Relaxed point defects in SiNi2O4 (Fd-3m)

Each is one defect in a periodic cell, named by the atoms that it adds and removes. Nearby atoms may have rearranged, and its site needn't be the most stable one. Unless it was free, the lattice is the bulk crystal's, which may come from another functional.

One O vacancy (Ni32O63Si16), relaxed in r2SCAN+U:
111
Lattice="-8.0572 -8.0572 0 8.0572 0 -8.0572 0 -8.0572 8.0572" pbc="T T T"
Si 1.035 -7.023 -7.023
Si 5.039 -3.018 -7.05
O 0.053 -8.007 -6.09
O 4.088 -3.969 -6.08
O 5.994 -2.063 -6.092
Ni 3.953 -6.013 -6.013
Ni 2.044 -4.104 -6.014
Ni 6.044 0 -6.043
O 2.07 -8.078 -4.095
O -0.021 -5.989 -4.095
Ni 2.044 -6.014 -4.104
O 6.102 -4.074 -4.074
O 3.982 -1.956 -4.074
Ni -2.009 -10.066 -4.025
O 0.058 -10.118 -3.976
Ni 0.006 -8.052 -4.029
O -2.061 -8 -3.977
O 4.088 -6.08 -3.969
O 1.977 -3.97 -3.97
Ni 4.043 -4.015 -4.015
Si 1.011 -11.077 -3.02
Si -3.02 -7.046 -3.02
Si 5.039 -7.05 -3.018
Si 1.008 -3.018 -3.018
O 0.058 -12.034 -2.061
O 1.967 -10.12 -2.063
O -3.976 -7.999 -2.061
O 4.08 -8.006 -2.066
O -2.063 -6.09 -2.063
O 5.994 -6.092 -2.063
O 0.052 -3.977 -2.066
O 1.964 -2.063 -2.063
Ni -2.009 -12.082 -2.009
Ni -4.025 -10.066 -2.008
O -1.96 -10.018 -1.961
O -0.05 -8.106 -1.963
Ni 2.015 -8.047 -2.021
Ni 0.01 -6.041 -2.021
O 2.069 -5.988 -1.982
O 3.982 -4.074 -1.956
Ni -2.014 -4.027 -2.014
Si -1.004 -9.061 -1.004
Si 3.02 -5.037 -1.013
O 6.095 -8.107 -0.05
O 3.974 -5.993 -0.053
O 2.065 -4.081 -0.053
O 2.07 -12.153 -0.02
Ni 0.006 -12.086 0.006
Ni -6.043 -10.072 0.003
Ni 2.015 -10.079 0.01
O -0.05 -10.02 -0.049
Ni -4.029 -8.052 0.005
O -1.962 -8.106 -0.049
Ni 4.028 -8.057 0.001
O 1.962 -8.008 0.049
O 0.05 -6.094 0.049
O -4.097 -5.989 -0.02
Ni -2.022 -6.041 0.01
Ni 6.044 -6.043 0
Ni 0 -4.03 0
O -0.052 -1.964 -0.05
O 0.053 -14.147 0.051
O -2.061 -12.034 0.058
O -3.976 -10.118 0.058
O 4.08 -10.123 0.051
O -6.091 -8.007 0.05
O -2.067 -3.978 0.051
Si -3.02 -11.078 1.011
Si 1.006 -7.051 1.006
O -3.977 -12.035 1.966
O -2.063 -10.12 1.967
Ni 0.01 -10.078 2.016
Ni -2.022 -8.048 2.016
O 0.05 -8.008 1.963
O 1.963 -6.094 1.963
Ni 4.029 -6.044 2.013
Ni 2.013 -4.029 2.013
Ni 0 -2.013 2.014
O -1.96 -14.049 2.066
O -0.021 -12.152 2.068
O -5.99 -10.019 2.067
O 2.069 -10.039 2.069
O -4.097 -8.078 2.068
O 3.974 -8.111 2.064
O -1.981 -5.989 2.068
O -0.055 -4.082 2.064
Si -0.998 -13.097 3.017
Si -5.04 -9.056 3.018
Si 3.02 -9.07 3.02
Si -1.013 -5.038 3.019
Ni -4.026 -12.084 4.031
O -1.954 -12.141 3.974
Ni -2.014 -10.071 4.03
O -4.084 -10.012 3.974
Ni 0 -8.057 4.027
O 2.065 -8.111 3.976
O -0.055 -5.993 3.975
Ni 2.013 -6.044 4.028
O -3.977 -14.148 4.08
O -6.091 -12.035 4.08
O 0.052 -10.123 4.08
O -2.067 -8.006 4.08
Ni -6.043 -16.111 6.043
Ni -4.027 -10.071 6.044
Ni 0 -6.043 6.044
O -5.99 -14.048 6.095
O -4.084 -12.14 6.103
O -1.962 -10.02 6.095
O -0.052 -8.107 6.093
Si -5.04 -13.097 7.059
Si -1.005 -9.062 7.052
